Relaxed surfaces of YPt2B (P6222)

Miller indices refer to the conventional cell with roughly a = 5.3 Å, c = 8.0 Å. A slab's termination, or an adsorbate's site, needn't be the most stable one. Unless it was free, the lattice is the bulk crystal's, which may come from another functional.

A (11-21) slab (24 B, 48 Pt and 24 Y atoms), relaxed in RPBE with the first 42 atoms held:
96
Lattice="9.6864 0 0 0.7218 16.3394 0 0 0 25.506" pbc="T T F"
Pt 0.052 0.843 10.949
Pt 5.256 9.013 10.949
Y 6.69 6.328 11.052
Y 2.208 14.497 11.052
Pt 8.124 3.643 11.155
Pt 3.642 11.812 11.155
Pt 5.891 1.603 11.477
Pt 4.517 4.107 11.477
Y 2.963 6.94 11.477
Pt 1.409 9.773 11.477
Pt 9.721 12.277 11.477
Y 8.167 15.11 11.477
Pt 2.971 0.816 11.8
Pt 8.176 8.985 11.8
Y 1.477 3.468 11.903
Y 6.681 11.637 11.903
Pt 9.67 6.12 12.005
Pt 5.187 14.289 12.005
B 10.039 8.165 12.328
B 5.557 16.335 12.328
B 1.108 0.608 12.753
B 6.312 8.778 12.753
B 4.826 5.305 13.178
B 10.031 13.475 13.178
Pt 6.75 4.518 13.501
Pt 2.268 12.688 13.501
Y 8.184 1.833 13.604
Y 3.702 10.003 13.604
Pt 5.136 7.318 13.706
Pt 10.34 15.487 13.706
Y 4.457 2.445 14.029
Pt 2.903 5.278 14.029
Pt 1.529 7.782 14.029
Y 9.661 10.615 14.029
Pt 8.107 13.448 14.029
Pt 6.733 15.952 14.029
Pt 9.67 4.491 14.351
Pt 5.187 12.66 14.351
Y 8.176 7.143 14.454
Y 3.693 15.312 14.454
Pt 1.477 1.625 14.557
Pt 6.681 9.795 14.557
B 2.521 1.318 8.022
B 1.766 14.144 8.248
B 6.353 6.181 8.27
Pt 8.204 5.342 8.466
Pt 3.678 13.467 8.477
Y 9.691 2.647 8.592
Y 5.198 10.82 8.61
Pt 2.086 16.176 8.602
Pt 6.835 8.118 8.798
Pt 7.416 0.418 8.944
Y 5.933 3.296 8.949
Pt 4.414 6.278 8.877
Pt 2.914 8.648 8.925
Pt 9.524 14.298 8.901
Y 1.407 11.421 8.962
Pt 6.697 13.376 9.204
Pt 1.527 5.22 9.256
Y 5.222 16.043 9.341
Y 9.729 7.88 9.369
Pt 3.098 2.518 9.467
Pt 8.133 10.569 9.522
B 3.486 4.624 9.67
B 8.59 12.617 9.672
B 9.37 5.051 10.189
B 4.88 13.24 10.187
B 7.801 1.605 10.565
B 3.32 9.774 10.582
B 1.876 3.666 14.935
B 7.079 11.838 14.929
B 7.797 4.207 15.316
B 3.334 12.378 15.321
B 1.694 8.945 15.809
B 6.294 0.735 15.861
Pt 8.284 0.04 15.984
Pt 3.665 8.141 16.033
Y 0.734 13.593 16.142
Y 5.264 5.417 16.165
Pt 6.715 2.739 16.301
Pt 2.194 10.923 16.255
Pt 3.099 3.359 16.549
Y 6.666 14.33 16.533
Pt 4.35 0.828 16.59
Y 1.495 6.149 16.562
Pt 9.514 9.077 16.643
Pt 8.219 11.573 16.599
Pt 2.121 16.149 16.704
Y 9.666 2.615 16.89
Pt 6.766 8.124 16.897
Y 5.191 10.828 16.925
Pt 8.258 5.341 17.027
Pt 3.702 13.525 17.043
B 4.027 15.537 17.214
B 8.662 7.329 17.265
B 4.913 7.938 17.532

A (11-21) slab (24 B, 48 Pt and 24 Y atoms), relaxed in RPBE with the first 49 atoms held:
96
Lattice="9.6864 0 0 0.7218 16.3394 0 0 0 25.506" pbc="T T F"
B 4.913 7.938 6.724
B 8.662 7.329 6.991
B 4.027 15.537 7.042
Pt 8.258 5.341 7.229
Pt 3.702 13.525 7.213
Y 5.191 10.828 7.331
Y 9.666 2.615 7.366
Pt 6.766 8.124 7.359
Pt 9.514 9.077 7.613
Pt 2.121 16.149 7.552
Pt 4.35 0.828 7.666
Pt 3.099 3.359 7.707
Y 1.495 6.149 7.694
Pt 8.219 11.573 7.657
Y 6.666 14.33 7.723
Pt 6.715 2.739 7.955
Pt 2.194 10.923 8.001
Y 5.264 5.417 8.091
Y 0.734 13.593 8.114
Pt 3.665 8.141 8.223
Pt 8.284 0.04 8.272
B 6.294 0.735 8.395
B 1.694 8.945 8.447
B 7.797 4.207 8.94
B 3.334 12.378 8.935
B 1.876 3.666 9.321
B 7.079 11.838 9.327
Pt 1.477 1.625 9.699
Pt 6.681 9.795 9.699
Y 8.176 7.143 9.802
Y 3.693 15.312 9.802
Pt 9.67 4.491 9.905
Pt 5.187 12.66 9.905
Y 4.457 2.445 10.227
Pt 2.903 5.278 10.227
Pt 1.529 7.782 10.227
Y 9.661 10.615 10.227
Pt 8.107 13.448 10.227
Pt 6.733 15.952 10.227
Pt 5.136 7.318 10.55
Pt 10.34 15.487 10.55
Y 8.184 1.833 10.653
Y 3.702 10.003 10.653
Pt 6.75 4.518 10.755
Pt 2.268 12.688 10.755
B 4.826 5.305 11.078
B 10.031 13.475 11.078
B 1.108 0.608 11.503
B 6.312 8.778 11.503
B 0.368 8.139 11.942
B 5.566 16.31 11.945
Y 1.516 3.483 12.324
Pt 9.619 6.102 12.262
Y 6.711 11.643 12.345
Pt 5.126 14.273 12.264
Pt 8.18 8.969 12.431
Pt 2.981 0.831 12.451
Pt 5.88 1.606 12.778
Pt 4.57 4.124 12.795
Y 2.977 6.956 12.822
Pt 1.392 9.78 12.766
Pt 9.702 12.283 12.792
Y 8.154 15.112 12.821
Pt 8.103 3.608 13.103
Pt 3.618 11.785 13.096
Y 6.661 6.366 13.189
Y 2.158 14.5 13.177
Pt 0.066 0.898 13.307
Pt 5.257 9.092 13.291
B 7.788 1.587 13.708
B 3.293 9.768 13.692
B 9.35 5.022 14.068
B 4.845 13.219 14.073
B 3.493 4.633 14.579
B 8.564 12.608 14.598
Pt 8.13 10.555 14.726
Pt 3.119 2.525 14.78
Y 9.716 7.875 14.884
Y 5.197 16.043 14.914
Pt 1.524 5.221 14.976
Pt 6.67 13.381 15.05
Pt 7.407 0.412 15.333
Y 5.943 3.296 15.319
Y 1.39 11.414 15.294
Pt 4.411 6.283 15.398
Pt 2.904 8.647 15.351
Pt 9.499 14.285 15.374
Pt 6.817 8.134 15.456
Pt 2.067 16.17 15.648
Y 9.703 2.655 15.667
Y 5.191 10.829 15.657
Pt 8.205 5.345 15.796
Pt 3.661 13.461 15.784
B 6.358 6.193 15.982
B 1.75 14.139 15.998
B 2.499 1.326 16.208

A (11-21) slab with O added as an adsorbate (24 B, 1 O, 48 Pt and 24 Y atoms), relaxed in RPBE with the first 49 atoms held:
97
Lattice="9.6864 0 0 0.7218 16.3394 0 0 0 25.506" pbc="T T F"
B 4.913 7.938 6.724
B 8.662 7.329 6.991
B 4.027 15.537 7.042
Pt 8.258 5.341 7.229
Pt 3.702 13.525 7.213
Y 5.191 10.828 7.331
Y 9.666 2.615 7.366
Pt 6.766 8.124 7.359
Pt 9.514 9.077 7.613
Pt 2.121 16.149 7.552
Pt 4.35 0.828 7.666
Pt 3.099 3.359 7.707
Y 1.495 6.149 7.694
Pt 8.219 11.573 7.657
Y 6.666 14.33 7.723
Pt 6.715 2.739 7.955
Pt 2.194 10.923 8.001
Y 5.264 5.417 8.091
Y 0.734 13.593 8.114
Pt 3.665 8.141 8.223
Pt 8.284 0.04 8.272
B 6.294 0.735 8.395
B 1.694 8.945 8.447
B 7.797 4.207 8.94
B 3.334 12.378 8.935
B 1.876 3.666 9.321
B 7.079 11.838 9.327
Pt 1.477 1.625 9.699
Pt 6.681 9.795 9.699
Y 8.176 7.143 9.802
Y 3.693 15.312 9.802
Pt 9.67 4.491 9.905
Pt 5.187 12.66 9.905
Y 4.457 2.445 10.227
Pt 2.903 5.278 10.227
Pt 1.529 7.782 10.227
Y 9.661 10.615 10.227
Pt 8.107 13.448 10.227
Pt 6.733 15.952 10.227
Pt 5.136 7.318 10.55
Pt 10.34 15.487 10.55
Y 8.184 1.833 10.653
Y 3.702 10.003 10.653
Pt 6.75 4.518 10.755
Pt 2.268 12.688 10.755
B 4.826 5.305 11.078
B 10.031 13.475 11.078
B 1.108 0.608 11.503
B 6.312 8.778 11.503
B 0.365 8.152 11.94
B 5.579 16.312 11.944
Pt 9.615 6.113 12.254
Y 6.73 11.65 12.343
Pt 5.153 14.27 12.255
Pt 2.985 0.817 12.429
Y 1.503 3.487 12.353
Pt 8.178 8.982 12.438
Pt 5.889 1.612 12.778
Pt 4.522 4.115 12.8
Y 2.97 6.956 12.822
Pt 1.394 9.791 12.765
Pt 9.738 12.297 12.8
Y 8.191 15.136 12.808
Pt 8.092 3.636 13.091
Pt 3.633 11.789 13.089
Y 2.189 14.53 13.149
Y 6.646 6.377 13.179
Pt 0.093 0.957 13.325
Pt 5.256 9.107 13.286
B 7.805 1.615 13.702
B 3.294 9.771 13.688
B 9.318 5.053 14.071
B 4.878 13.206 14.062
B 3.417 4.524 14.609
B 8.634 12.672 14.617
Pt 8.157 10.612 14.721
Pt 3.143 2.408 14.776
Y 9.708 7.933 14.882
Y 5.282 16.039 14.898
Pt 1.499 5.284 14.961
Pt 6.708 13.368 15.024
Pt 7.439 0.462 15.341
Y 5.918 3.325 15.307
Pt 2.913 8.65 15.349
Y 1.452 11.473 15.288
Pt 9.6 14.362 15.336
Pt 4.353 6.218 15.365
Pt 6.814 8.152 15.431
Pt 2.418 16.249 15.462
Y 5.212 10.835 15.656
Y 9.614 2.753 15.785
Pt 8.164 5.421 15.784
Pt 3.711 13.495 15.776
B 1.848 14.305 15.942
B 6.294 6.229 15.959
B 2.299 1.776 16.527
O 1.412 2.172 17.39

A (11-21) slab with O added as an adsorbate (24 B, 1 O, 48 Pt and 24 Y atoms), relaxed in RPBE with the first 49 atoms held:
97
Lattice="9.6864 0 0 0.7218 16.3394 0 0 0 25.506" pbc="T T F"
B 2.521 1.318 6.772
B 6.353 6.181 7.02
B 1.766 14.144 6.998
Pt 8.204 5.342 7.216
Pt 3.678 13.467 7.227
Y 9.691 2.647 7.342
Y 5.198 10.82 7.36
Pt 2.086 16.176 7.352
Pt 6.835 8.118 7.548
Pt 4.414 6.278 7.627
Pt 7.416 0.418 7.694
Y 5.933 3.296 7.699
Pt 2.914 8.648 7.675
Y 1.407 11.421 7.712
Pt 9.524 14.298 7.651
Pt 1.527 5.22 8.006
Pt 6.697 13.376 7.954
Y 9.729 7.88 8.119
Y 5.222 16.043 8.091
Pt 3.098 2.518 8.217
Pt 8.133 10.569 8.272
B 3.486 4.624 8.42
B 8.59 12.617 8.422
B 9.37 5.051 8.939
B 4.88 13.24 8.937
B 7.801 1.605 9.315
B 3.32 9.774 9.332
Pt 0.052 0.843 9.699
Pt 5.256 9.013 9.699
Y 6.69 6.328 9.802
Y 2.208 14.497 9.802
Pt 8.124 3.643 9.905
Pt 3.642 11.812 9.905
Pt 5.891 1.603 10.227
Pt 4.517 4.107 10.227
Y 2.963 6.94 10.227
Pt 1.409 9.773 10.227
Pt 9.721 12.277 10.227
Y 8.167 15.11 10.227
Pt 2.971 0.816 10.55
Pt 8.176 8.985 10.55
Y 1.477 3.468 10.653
Y 6.681 11.637 10.653
Pt 9.67 6.12 10.755
Pt 5.187 14.289 10.755
B 10.039 8.165 11.078
B 5.557 16.335 11.078
B 1.108 0.608 11.503
B 6.312 8.778 11.503
B 10.029 13.453 11.934
B 4.834 5.283 11.959
Y 8.159 1.811 12.341
Pt 6.789 4.545 12.265
Y 3.681 10.032 12.252
Pt 2.3 12.748 12.262
Pt 10.337 15.476 12.428
Pt 5.143 7.309 12.464
Y 4.453 2.428 12.811
Pt 2.917 5.314 12.831
Pt 1.518 7.794 12.802
Y 9.624 10.625 12.815
Pt 8.097 13.453 12.765
Pt 6.718 15.942 12.799
Pt 9.713 4.496 13.107
Pt 5.209 12.668 13.096
Y 8.182 7.172 13.206
Y 3.673 15.364 13.179
Pt 1.391 1.675 13.272
Pt 6.604 9.805 13.309
B 1.9 3.7 13.713
B 7.085 11.832 13.684
B 7.846 4.213 14.069
B 3.345 12.412 14.069
B 6.327 0.718 14.615
Pt 3.713 8.43 14.642
B 1.661 8.989 14.571
Pt 8.319 0.041 14.727
Y 0.73 13.626 14.895
Pt 6.76 2.721 15.039
Y 5.217 5.267 14.958
Pt 2.155 10.982 14.987
Pt 4.385 0.781 15.345
Pt 3.051 3.183 15.312
Y 6.662 14.311 15.286
Pt 9.441 9.047 15.38
Pt 8.212 11.584 15.363
Pt 2.145 16.196 15.449
Y 1.666 6.251 15.453
Y 9.674 2.649 15.65
Pt 6.443 7.976 15.63
Y 5.164 10.827 15.656
Pt 8.224 5.361 15.783
Pt 3.693 13.514 15.81
B 8.42 7.386 15.964
B 4.026 15.517 15.966
B 4.527 7.455 16.321
O 3.803 6.382 16.657

A (11-21) slab (24 B, 48 Pt and 24 Y atoms), relaxed in RPBE with the first 49 atoms held:
96
Lattice="9.6864 0 0 0.7218 16.3394 0 0 0 25.506" pbc="T T F"
B 2.521 1.318 6.772
B 6.353 6.181 7.02
B 1.766 14.144 6.998
Pt 8.204 5.342 7.216
Pt 3.678 13.467 7.227
Y 9.691 2.647 7.342
Y 5.198 10.82 7.36
Pt 2.086 16.176 7.352
Pt 6.835 8.118 7.548
Pt 4.414 6.278 7.627
Pt 7.416 0.418 7.694
Y 5.933 3.296 7.699
Pt 2.914 8.648 7.675
Y 1.407 11.421 7.712
Pt 9.524 14.298 7.651
Pt 1.527 5.22 8.006
Pt 6.697 13.376 7.954
Y 9.729 7.88 8.119
Y 5.222 16.043 8.091
Pt 3.098 2.518 8.217
Pt 8.133 10.569 8.272
B 3.486 4.624 8.42
B 8.59 12.617 8.422
B 9.37 5.051 8.939
B 4.88 13.24 8.937
B 7.801 1.605 9.315
B 3.32 9.774 9.332
Pt 0.052 0.843 9.699
Pt 5.256 9.013 9.699
Y 6.69 6.328 9.802
Y 2.208 14.497 9.802
Pt 8.124 3.643 9.905
Pt 3.642 11.812 9.905
Pt 5.891 1.603 10.227
Pt 4.517 4.107 10.227
Y 2.963 6.94 10.227
Pt 1.409 9.773 10.227
Pt 9.721 12.277 10.227
Y 8.167 15.11 10.227
Pt 2.971 0.816 10.55
Pt 8.176 8.985 10.55
Y 1.477 3.468 10.653
Y 6.681 11.637 10.653
Pt 9.67 6.12 10.755
Pt 5.187 14.289 10.755
B 10.039 8.165 11.078
B 5.557 16.335 11.078
B 1.108 0.608 11.503
B 6.312 8.778 11.503
B 10.04 13.453 11.936
B 4.84 5.283 11.952
Y 8.151 1.804 12.345
Pt 6.792 4.556 12.259
Y 3.678 9.994 12.324
Pt 2.307 12.731 12.27
Pt 10.343 15.48 12.435
Pt 5.122 7.318 12.455
Y 4.454 2.45 12.831
Pt 2.905 5.294 12.781
Pt 1.507 7.754 12.78
Y 9.646 10.625 12.81
Pt 8.106 13.464 12.766
Pt 6.719 15.963 12.802
Pt 9.71 4.483 13.108
Pt 5.219 12.671 13.091
Y 8.193 7.175 13.174
Y 3.682 15.364 13.179
Pt 1.408 1.667 13.29
Pt 6.627 9.809 13.313
B 1.902 3.679 13.713
B 7.09 11.845 13.687
B 7.828 4.219 14.067
B 3.372 12.386 14.075
B 1.691 8.947 14.542
B 6.302 0.748 14.631
Pt 8.288 0.035 14.731
Pt 3.66 8.137 14.776
Y 5.276 5.438 14.917
Y 0.741 13.605 14.89
Pt 6.718 2.761 15.047
Pt 2.199 10.928 14.976
Pt 3.111 3.364 15.33
Y 1.498 6.155 15.326
Y 6.663 14.333 15.284
Pt 4.36 0.838 15.365
Pt 9.521 9.084 15.401
Pt 8.227 11.581 15.357
Pt 2.12 16.173 15.445
Pt 6.768 8.135 15.639
Y 9.655 2.617 15.65
Y 5.18 10.837 15.682
Pt 8.264 5.348 15.782
Pt 3.7 13.536 15.795
B 8.662 7.335 16.007
B 4.018 15.549 15.954
B 4.913 7.973 16.277
